Relaxed structures: Fddd TiSi2(111) on C2/m Al2O3(100)

3 cells of TiSi2(111) on 4 of Al2O3(100), with [01-1] along [010]; the film is strained by −0.4% and −3.0% in the plane and +1.1% along its normal. The learned potential PET-MAD placed the film on the substrate, for up to three pairs of terminations. DFT then relaxed up to 6 Å on each side of the interface, with the rest of the substrate held and the rest of the film rigid, and the same atoms of each slab alone.

The strained slab of Fddd TiSi2(111) alone (48 Si and 24 Ti atoms), relaxed in r2SCAN+rVV10:
72
Lattice="-5.8057 0 0 -2.9028 -11.2194 0 0 0 28" pbc="T T F"
Si -5.796 -7.755 6.968
Si -2.893 -4.015 6.968
Si -5.796 -0.275 6.968
Si -2.265 -7.59 7.597
Si -5.168 -3.85 7.597
Si -2.265 -0.11 7.597
Ti -7.07 -9.856 7.946
Ti -4.167 -6.116 7.946
Ti -1.264 -2.377 7.946
Ti -4.076 -9.128 8.702
Ti -6.979 -5.388 8.703
Ti -4.076 -1.648 8.702
Si -6.061 -7.673 9.323
Si -3.158 -3.933 9.323
Si -0.255 -0.194 9.323
Si -5.992 -10.658 10.073
Si -3.09 -6.918 10.073
Si -5.992 -3.179 10.073
Si -7.94 -9.154 10.401
Si -5.037 -5.414 10.401
Si -2.134 -1.675 10.401
Si -4.92 -8.415 11.347
Si -2.017 -4.675 11.347
Si -4.92 -0.935 11.347
Ti -4.039 -10.714 11.676
Ti -6.942 -6.974 11.676
Ti -4.039 -3.235 11.676
Ti -6.852 -9.935 12.577
Ti -3.95 -6.196 12.577
Ti -1.047 -2.456 12.577
Si -3.029 -8.484 12.932
Si -5.932 -4.744 12.932
Si -3.029 -1.004 12.932
Si -5.876 -7.722 13.843
Si -2.973 -3.982 13.843
Si -0.07 -0.243 13.843
Si -4.901 -9.954 14.163
Si -1.999 -6.215 14.163
Si -4.901 -2.475 14.163
Si -7.747 -9.194 15.069
Si -4.844 -5.454 15.069
Si -1.941 -1.714 15.069
Ti -3.924 -7.742 15.428
Ti -6.827 -4.002 15.428
Ti -3.924 -0.262 15.428
Ti -3.846 -10.718 16.308
Ti -6.748 -6.979 16.308
Ti -3.846 -3.239 16.308
Si -5.877 -9.274 16.652
Si -2.974 -5.535 16.652
Si -5.877 -1.795 16.652
Si -2.847 -8.514 17.596
Si -5.75 -4.774 17.596
Si -2.847 -1.034 17.596
Si -7.687 -10.765 17.918
Si -4.784 -7.025 17.918
Si -1.882 -3.285 17.918
Si -4.692 -9.984 18.63
Si -1.789 -6.244 18.63
Si -4.692 -2.504 18.63
Ti -6.7 -8.566 19.26
Ti -3.797 -4.826 19.26
Ti -0.895 -1.086 19.26
Ti -3.705 -7.846 20.028
Ti -6.607 -4.106 20.028
Ti -3.705 -0.366 20.028
Si -2.666 -10.088 20.439
Si -5.569 -6.348 20.439
Si -2.666 -2.609 20.439
Si -4.965 -9.941 20.971
Si -2.062 -6.201 20.971
Si -4.965 -2.461 20.971
